Relaxed structures from a DFT study of the bcc Mo(110) / B20 PtAl(001) junction

They can include metastable forms and reference structures, such as a clean host or a free molecule. Learned potentials proposed many of the starting structures, and made any amorphous part.

The stack (47 Al, 99 Mo and 47 Pt atoms), relaxed in r2SCAN under constraints:
193
Lattice="10.9129 0 0 -4.4561 12.9782 0 0 0 33" pbc="T T F"
Mo 0.918 1.298 6.5
Mo 3.647 1.298 6.5
Mo 6.375 1.298 6.5
Mo 9.103 1.298 6.5
Mo 0.027 3.893 6.5
Mo 2.755 3.893 6.5
Mo 5.484 3.893 6.5
Mo 8.212 3.893 6.5
Mo -0.864 6.489 6.5
Mo 1.864 6.489 6.5
Mo 4.592 6.489 6.5
Mo 7.321 6.489 6.5
Mo -1.755 9.085 6.5
Mo 0.973 9.085 6.5
Mo 3.701 9.085 6.5
Mo 6.429 9.085 6.5
Mo -2.646 11.68 6.5
Mo 0.082 11.68 6.5
Mo 2.81 11.68 6.5
Mo 5.538 11.68 6.5
Mo 0 0 8.721
Mo 2.728 0 8.721
Mo 5.456 0 8.721
Mo 8.185 0 8.721
Mo -0.891 2.596 8.721
Mo 1.837 2.596 8.721
Mo 4.565 2.596 8.721
Mo 7.293 2.596 8.721
Mo -1.782 5.191 8.721
Mo 0.946 5.191 8.721
Mo 3.674 5.191 8.721
Mo 6.402 5.191 8.721
Mo -2.674 7.787 8.721
Mo 0.055 7.787 8.721
Mo 2.783 7.787 8.721
Mo 5.511 7.787 8.721
Mo -3.565 10.383 8.721
Mo -0.837 10.383 8.721
Mo 1.892 10.383 8.721
Mo 4.62 10.383 8.721
Mo 0.913 1.312 10.946
Mo 6.36 1.316 10.943
Mo 9.091 1.32 10.949
Mo 4.591 6.476 10.944
Mo 7.335 6.466 10.948
Mo -1.743 9.076 10.939
Mo 0.974 9.085 10.937
Mo 3.693 9.072 10.939
Mo 6.437 9.078 10.929
Mo -2.642 11.678 10.934
Mo 0.083 11.682 10.947
Mo 2.811 11.687 10.941
Mo 5.537 11.683 10.925
Mo 3.634 1.314 10.961
Mo 0.029 3.899 10.955
Mo 2.753 3.895 10.965
Mo 5.477 3.895 10.959
Mo 8.209 3.897 10.96
Mo -0.847 6.476 10.952
Mo 1.867 6.474 10.964
Mo 8.138 0.015 13.111
Mo 10.881 0.005 13.113
Mo -2.645 7.758 13.118
Mo 2.797 7.813 13.15
Mo 5.551 7.799 13.127
Mo 4.629 10.375 13.143
Mo 7.344 10.373 13.136
Mo 1.783 2.63 13.228
Mo 4.543 2.615 13.187
Mo 7.268 2.629 13.197
Mo 9.985 2.611 13.196
Mo -1.738 5.147 13.233
Mo 0.97 5.207 13.222
Mo 3.688 5.191 13.211
Mo 6.418 5.167 13.174
Mo 0.092 7.78 13.177
Mo -0.822 10.372 13.176
Mo 1.901 10.382 13.186
Mo -1.753 12.963 13.154
Mo 0.992 12.964 13.16
Mo 3.55 1.201 15.234
Mo 4.71 6.62 15.195
Mo -1.784 9.006 15.22
Mo 5.489 11.737 15.199
Mo 0.757 1.203 15.289
Mo 6.318 1.291 15.286
Mo 9.04 1.329 15.342
Mo 7.45 6.512 15.316
Mo 6.489 9.046 15.339
Mo 2.823 11.628 15.32
Mo -0.781 6.524 15.362
Mo 1.881 6.556 15.402
Mo 1.078 9.142 15.446
Mo 3.747 9.096 15.405
Mo 0.043 11.605 15.422
Mo -2.684 11.736 15.358
Mo 2.805 3.917 15.453
Mo 5.445 3.863 15.492
Mo 8.15 3.919 15.506
Al 0 3.872 15.713
Pt 1.942 1.934 17.405
Al 6.243 5.855 17.432
Pt 3.669 5.954 17.448
Al 4.526 1.792 17.519
Pt -0.52 8.236 17.511
Al -2.232 10.222 17.513
Pt 6.047 10.575 17.493
Al 4.275 12.603 17.504
Pt 1.677 12.767 17.518
Pt 0.776 5.634 17.639
Pt 9.875 2.001 17.804
Al 7.331 2.13 17.822
Al -1.797 5.951 17.849
Pt 3.108 10.277 17.907
Pt 7.438 8.023 18.002
Al 4.77 8.291 17.972
Pt -1.205 12.462 17.953
Al -3.837 12.816 18.01
Al 0.55 10.5 18.081
Pt 5.477 3.811 18.414
Al 2.608 4.024 18.378
Pt -1.013 4.265 19.645
Al 0.744 2.337 19.68
Al 2.797 6.685 19.652
Al 5.14 0.14 19.797
Pt 3.439 2.058 19.842
Al 7.388 4.467 19.799
Pt 5.472 6.413 19.784
Pt 1.197 8.59 19.753
Al -1.459 8.787 19.769
Pt -3.204 10.719 19.782
Al 5.022 10.967 19.752
Pt 3.324 12.906 19.786
Al 0.09 6.418 20.438
Al 8.909 2.078 20.519
Pt 10.636 0.165 20.581
Pt 8.414 6.626 20.591
Al 6.622 8.535 20.565
Pt 4.006 8.803 20.576
Al 2.271 10.714 20.583
Pt -0.358 10.971 20.627
Al -2.135 12.872 20.599
Pt 6.306 2.271 20.677
Al 4.454 4.227 20.714
Pt 1.784 4.518 20.673
Pt 1.578 1.899 22.147
Al 4.226 1.64 22.213
Al -0.2 3.818 22.163
Pt 8.144 4.062 22.191
Al 6.361 5.99 22.174
Pt 3.714 6.24 22.157
Al 1.974 8.144 22.161
Pt -0.63 8.368 22.173
Al -2.393 10.297 22.182
Pt 5.898 10.534 22.162
Al 4.16 12.468 22.179
Pt 1.529 12.699 22.191
Pt 9.664 1.644 23.072
Al 7.062 1.911 23.07
Pt 5.284 3.807 23.072
Al 2.682 4.074 23.07
Pt 0.904 5.97 23.072
Al -1.699 6.237 23.07
Pt 7.436 8.133 23.072
Al 4.834 8.4 23.07
Pt 3.056 10.296 23.072
Al 0.454 10.563 23.07
Pt -1.324 12.459 23.072
Al -3.927 12.726 23.07
Al 5.166 0.151 24.587
Pt 3.377 2.054 24.586
Al 0.786 2.314 24.587
Pt -1.004 4.217 24.586
Al 7.319 4.477 24.587
Pt 5.529 6.38 24.586
Al 2.938 6.64 24.587
Pt 1.149 8.543 24.586
Al -1.442 8.804 24.587
Pt -3.232 10.707 24.586
Al 5.091 10.967 24.587
Pt 3.301 12.87 24.586
Pt 10.615 0.15 25.522
Al 8.837 2.047 25.519
Pt 6.235 2.313 25.522
Al 4.457 4.21 25.519
Pt 1.855 4.476 25.522
Al 0.077 6.373 25.519
Pt 8.387 6.639 25.522
Al 6.609 8.536 25.519
Pt 4.007 8.802 25.522
Al 2.229 10.699 25.519
Pt -0.373 10.965 25.522
Al -2.151 12.862 25.519

The stack (46 Al, 100 Mo and 46 Pt atoms), relaxed in r2SCAN under constraints:
192
Lattice="10.9129 0 0 -4.4561 12.9782 0 0 0 33" pbc="T T F"
Mo 0.918 1.298 6.5
Mo 3.647 1.298 6.5
Mo 6.375 1.298 6.5
Mo 9.103 1.298 6.5
Mo 0.027 3.893 6.5
Mo 2.755 3.893 6.5
Mo 5.484 3.893 6.5
Mo 8.212 3.893 6.5
Mo -0.864 6.489 6.5
Mo 1.864 6.489 6.5
Mo 4.592 6.489 6.5
Mo 7.321 6.489 6.5
Mo -1.755 9.085 6.5
Mo 0.973 9.085 6.5
Mo 3.701 9.085 6.5
Mo 6.429 9.085 6.5
Mo -2.646 11.68 6.5
Mo 0.082 11.68 6.5
Mo 2.81 11.68 6.5
Mo 5.538 11.68 6.5
Mo 0 0 8.721
Mo 2.728 0 8.721
Mo 5.456 0 8.721
Mo 8.185 0 8.721
Mo -0.891 2.596 8.721
Mo 1.837 2.596 8.721
Mo 4.565 2.596 8.721
Mo 7.293 2.596 8.721
Mo -1.782 5.191 8.721
Mo 0.946 5.191 8.721
Mo 3.674 5.191 8.721
Mo 6.402 5.191 8.721
Mo -2.674 7.787 8.721
Mo 0.055 7.787 8.721
Mo 2.783 7.787 8.721
Mo 5.511 7.787 8.721
Mo -3.565 10.383 8.721
Mo -0.837 10.383 8.721
Mo 1.892 10.383 8.721
Mo 4.62 10.383 8.721
Mo 0.915 1.289 10.937
Mo 3.657 1.293 10.93
Mo 6.384 1.292 10.94
Mo 9.099 1.294 10.936
Mo 0.02 3.898 10.945
Mo 2.751 3.9 10.926
Mo 5.484 3.905 10.93
Mo 8.204 3.903 10.948
Mo -0.878 6.505 10.941
Mo 1.854 6.505 10.94
Mo -2.641 11.666 10.944
Mo 0.095 11.662 10.948
Mo 5.537 11.67 10.949
Mo 4.589 6.504 10.956
Mo 7.313 6.502 10.971
Mo -1.76 9.081 10.958
Mo 0.971 9.086 10.954
Mo 3.707 9.083 10.971
Mo 6.426 9.086 10.959
Mo 2.824 11.658 10.954
Mo 0.017 0.006 13.143
Mo 2.764 0.009 13.134
Mo 1.839 2.582 13.14
Mo 4.55 2.602 13.125
Mo 7.273 2.605 13.141
Mo 0.896 5.202 13.112
Mo 3.644 5.197 13.11
Mo 1.029 12.947 13.139
Mo 10.018 2.604 13.16
Mo 6.399 5.202 13.22
Mo 9.106 5.19 13.185
Mo 0.055 7.814 13.172
Mo 2.731 7.82 13.199
Mo 8.222 7.807 13.196
Mo -0.8 10.343 13.189
Mo 1.922 10.344 13.245
Mo -3.557 10.387 13.174
Mo 4.637 10.368 13.226
Mo 3.752 12.966 13.166
Mo 5.504 7.793 13.258
Mo 6.319 1.267 15.221
Mo 2.712 3.946 15.2
Mo -2.516 11.768 15.202
Mo 3.677 1.255 15.323
Mo 9.112 1.359 15.282
Mo 0.023 3.812 15.313
Mo 5.461 3.944 15.35
Mo 4.406 6.435 15.263
Mo 1.8 6.5 15.314
Mo -0.888 6.554 15.29
Mo 5.534 11.641 15.322
Mo 0.937 1.303 15.408
Mo 8.162 3.864 15.404
Mo -1.781 9.073 15.377
Mo 2.899 11.645 15.393
Mo 0.185 11.703 15.36
Mo 7.419 6.464 15.534
Mo 6.467 9.06 15.457
Mo 3.7 9.038 15.625
Mo 0.971 9.102 15.65
Pt -1.183 5.048 17.414
Pt 5.558 7.167 17.374
Al -1.028 10.72 17.441
Al 10.198 0.237 17.509
Pt 7.582 0.515 17.484
Al 5.87 2.476 17.534
Pt 3.271 2.797 17.481
Al 1.451 4.867 17.456
Pt -3.58 11.177 17.457
Pt 2.561 7.208 17.804
Pt 4.414 10.933 17.796
Al 1.822 11.106 17.848
Pt 4.675 0.195 17.921
Al 2.119 0.499 17.942
Pt 6.89 4.756 17.86
Al -0.056 7.382 17.864
Pt 0.329 2.538 18.009
Al 4.264 5.054 17.982
Al 8.653 2.777 18.051
Al 6.257 9.223 18.309
Al 4.388 7.532 19.642
Pt 2.622 9.445 19.627
Al 6.617 0.993 19.75
Al 2.239 3.182 19.733
Pt 0.483 5.086 19.722
Al 8.727 5.399 19.67
Al 0.053 9.62 19.7
Pt -1.729 11.517 19.68
Pt 9.282 0.773 19.775
Pt 4.9 2.941 19.783
Pt 7.055 7.278 19.781
Al 6.523 11.801 19.759
Al 1.626 7.256 20.449
Pt -0.962 7.49 20.447
Al 3.824 0.733 20.515
Al 5.985 5.097 20.534
Pt 3.369 5.364 20.538
Al 3.722 11.565 20.469
Pt 1.127 11.793 20.544
Pt 1.24 0.984 20.552
Al -0.551 2.922 20.576
Pt 7.755 3.194 20.573
Al -2.72 9.37 20.565
Pt 5.463 9.671 20.642
Pt 7.483 0.575 22.13
Al 5.727 2.502 22.149
Pt 3.091 2.752 22.126
Al 1.338 4.685 22.125
Pt -1.288 4.937 22.11
Al 7.887 6.844 22.128
Pt 5.221 7.077 22.116
Al 3.45 8.996 22.114
Pt 0.876 9.225 22.118
Al -0.884 11.156 22.128
Pt -3.494 11.391 22.13
Al 10.113 0.334 22.152
Pt 4.637 0.336 23.023
Al 2.035 0.603 23.02
Pt 0.257 2.499 23.023
Al 8.568 2.766 23.02
Pt 6.79 4.662 23.023
Al 4.187 4.929 23.02
Pt 2.409 6.825 23.023
Al -0.193 7.092 23.02
Pt -1.971 8.988 23.023
Al 6.339 9.255 23.02
Pt 4.562 11.151 23.023
Al 1.959 11.418 23.02
Pt 9.262 0.746 24.536
Al 6.672 1.006 24.538
Pt 4.882 2.909 24.536
Al 2.292 3.169 24.538
Pt 0.502 5.072 24.536
Al 8.824 5.332 24.538
Pt 7.034 7.235 24.536
Al 4.444 7.495 24.538
Pt 2.654 9.398 24.536
Al 0.064 9.658 24.538
Pt -1.726 11.561 24.536
Al 6.596 11.821 24.538
Al 3.81 0.739 25.469
Pt 1.208 1.005 25.472
Al -0.57 2.902 25.469
Pt 7.74 3.168 25.472
Al 5.963 5.065 25.469
Pt 3.36 5.331 25.472
Al 1.582 7.228 25.469
Pt -1.02 7.494 25.472
Al -2.798 9.391 25.469
Pt 5.512 9.657 25.472
Al 3.735 11.554 25.469
Pt 1.132 11.82 25.472

One of the parted halves (100 Mo atoms), relaxed in r2SCAN with the first 40 atoms held:
100
Lattice="10.9129 0 0 -4.4561 12.9782 0 0 0 33" pbc="T T F"
Mo 0.918 1.298 6.5
Mo 3.647 1.298 6.5
Mo 6.375 1.298 6.5
Mo 9.103 1.298 6.5
Mo 0.027 3.893 6.5
Mo 2.755 3.893 6.5
Mo 5.484 3.893 6.5
Mo 8.212 3.893 6.5
Mo -0.864 6.489 6.5
Mo 1.864 6.489 6.5
Mo 4.592 6.489 6.5
Mo 7.321 6.489 6.5
Mo -1.755 9.085 6.5
Mo 0.973 9.085 6.5
Mo 3.701 9.085 6.5
Mo 6.429 9.085 6.5
Mo -2.646 11.68 6.5
Mo 0.082 11.68 6.5
Mo 2.81 11.68 6.5
Mo 5.538 11.68 6.5
Mo 0 0 8.721
Mo 2.728 0 8.721
Mo 5.456 0 8.721
Mo 8.185 0 8.721
Mo -0.891 2.596 8.721
Mo 1.837 2.596 8.721
Mo 4.565 2.596 8.721
Mo 7.293 2.596 8.721
Mo -1.782 5.191 8.721
Mo 0.946 5.191 8.721
Mo 3.674 5.191 8.721
Mo 6.402 5.191 8.721
Mo -2.674 7.787 8.721
Mo 0.055 7.787 8.721
Mo 2.783 7.787 8.721
Mo 5.511 7.787 8.721
Mo -3.565 10.383 8.721
Mo -0.837 10.383 8.721
Mo 1.892 10.383 8.721
Mo 4.62 10.383 8.721
Mo 0.919 1.298 10.944
Mo 3.647 1.298 10.944
Mo 6.375 1.298 10.944
Mo 9.104 1.298 10.944
Mo 0.028 3.893 10.943
Mo 2.756 3.893 10.944
Mo 5.484 3.893 10.944
Mo 8.212 3.894 10.944
Mo -0.863 6.489 10.944
Mo 1.865 6.489 10.943
Mo 4.593 6.489 10.943
Mo 7.321 6.489 10.943
Mo -1.755 9.085 10.943
Mo 0.974 9.085 10.944
Mo 3.702 9.085 10.944
Mo 6.43 9.085 10.943
Mo -2.646 11.68 10.944
Mo 0.082 11.68 10.944
Mo 2.811 11.68 10.944
Mo 5.539 11.68 10.944
Mo 0.001 0 13.182
Mo 2.73 0 13.182
Mo 5.457 0 13.181
Mo 8.185 0 13.182
Mo -0.891 2.595 13.181
Mo 1.837 2.595 13.182
Mo 4.566 2.595 13.182
Mo 7.294 2.595 13.181
Mo -1.781 5.191 13.181
Mo 0.947 5.19 13.181
Mo 3.674 5.191 13.181
Mo 6.403 5.191 13.182
Mo -2.673 7.787 13.181
Mo 0.056 7.787 13.182
Mo 2.784 7.786 13.181
Mo 5.512 7.787 13.181
Mo -3.563 10.382 13.181
Mo -0.836 10.382 13.181
Mo 1.892 10.383 13.182
Mo 4.621 10.382 13.182
Mo 0.92 1.298 15.283
Mo 3.649 1.297 15.284
Mo 6.376 1.297 15.285
Mo 9.103 1.298 15.285
Mo 0.028 3.894 15.285
Mo 2.757 3.895 15.284
Mo 5.486 3.894 15.283
Mo 8.215 3.893 15.284
Mo -0.862 6.488 15.283
Mo 1.866 6.488 15.285
Mo 4.593 6.49 15.284
Mo 7.322 6.49 15.283
Mo -1.755 9.084 15.285
Mo 0.974 9.083 15.283
Mo 3.704 9.083 15.284
Mo 6.431 9.084 15.285
Mo -2.645 11.678 15.285
Mo 0.083 11.679 15.285
Mo 2.811 11.681 15.284
Mo 5.54 11.679 15.283

One of the parted halves (48 Al and 48 Pt atoms), relaxed in r2SCAN with the first 36 atoms held:
96
Lattice="10.9129 0 0 -4.4561 12.9782 0 0 0 33" pbc="T T F"
Al 8.904 0.294 23.293
Pt 6.301 0.561 23.296
Al 4.524 2.457 23.293
Pt 1.921 2.724 23.296
Al 0.143 4.621 23.293
Pt 8.454 4.887 23.296
Al 6.676 6.784 23.293
Pt 4.073 7.05 23.296
Al 2.296 8.947 23.293
Pt -0.307 9.213 23.296
Al -2.085 11.11 23.293
Pt 6.226 11.376 23.296
Pt 1.676 0.151 24.81
Al -0.114 2.054 24.811
Pt 8.209 2.314 24.81
Al 6.419 4.217 24.811
Pt 3.829 4.477 24.81
Al 2.039 6.38 24.811
Pt -0.552 6.64 24.81
Al -2.342 8.543 24.811
Pt 5.981 8.803 24.81
Al 4.191 10.706 24.811
Pt 1.601 10.966 24.81
Al -0.189 12.869 24.811
Al 7.128 0.159 25.743
Pt 5.351 2.055 25.746
Al 2.748 2.322 25.743
Pt 0.97 4.218 25.746
Al 9.281 4.485 25.743
Pt 7.503 6.381 25.746
Al 4.9 6.648 25.743
Pt 3.123 8.544 25.746
Al 0.52 8.811 25.743
Pt -1.258 10.707 25.746
Al 7.053 10.974 25.743
Pt 5.275 12.87 25.746
Pt 3.439 0.278 17.622
Al 0.812 0.602 17.592
Pt 9.971 2.441 17.623
Al 7.344 2.765 17.593
Pt 5.591 4.605 17.622
Al 2.963 4.928 17.593
Pt 1.21 6.768 17.622
Al -1.418 7.091 17.592
Pt 7.742 8.93 17.622
Al 5.115 9.254 17.592
Pt 3.362 11.094 17.622
Al 0.735 11.417 17.592
Al 8.923 0.284 18.3
Al 4.543 2.448 18.3
Al 0.163 4.61 18.299
Al 6.695 6.773 18.3
Al 2.314 8.937 18.3
Al -2.067 11.1 18.299
Pt 6.343 0.574 18.414
Pt 1.963 2.737 18.414
Pt 8.496 4.9 18.414
Pt 4.115 7.064 18.415
Pt -0.266 9.226 18.414
Pt 6.267 11.389 18.414
Al -0.092 2.07 19.945
Al 6.441 4.233 19.944
Al 2.06 6.396 19.944
Al -2.32 8.559 19.944
Al 4.212 10.722 19.944
Al -0.168 12.885 19.944
Pt 1.656 0.152 20.013
Pt 8.189 2.314 20.013
Pt 3.809 4.478 20.013
Pt -0.572 6.641 20.012
Pt 5.96 8.804 20.012
Pt 1.581 10.968 20.012
Pt 5.322 2.082 20.833
Pt 0.942 4.245 20.833
Pt 7.473 6.408 20.833
Pt 3.093 8.572 20.833
Pt -1.287 10.734 20.833
Pt 5.246 12.897 20.834
Al 7.108 0.159 20.852
Al 2.727 2.322 20.852
Al 9.26 4.485 20.852
Al 4.879 6.649 20.852
Al 0.499 8.811 20.851
Al 7.032 10.974 20.851
Pt 3.468 0.298 22.391
Al 0.847 0.552 22.406
Pt 10.001 2.462 22.391
Al 7.379 2.715 22.406
Pt 5.621 4.625 22.391
Al 2.999 4.878 22.406
Pt 1.24 6.788 22.391
Al -1.381 7.041 22.406
Pt 7.773 8.951 22.391
Al 5.151 9.204 22.406
Pt 3.392 11.114 22.391
Al 0.771 11.367 22.406
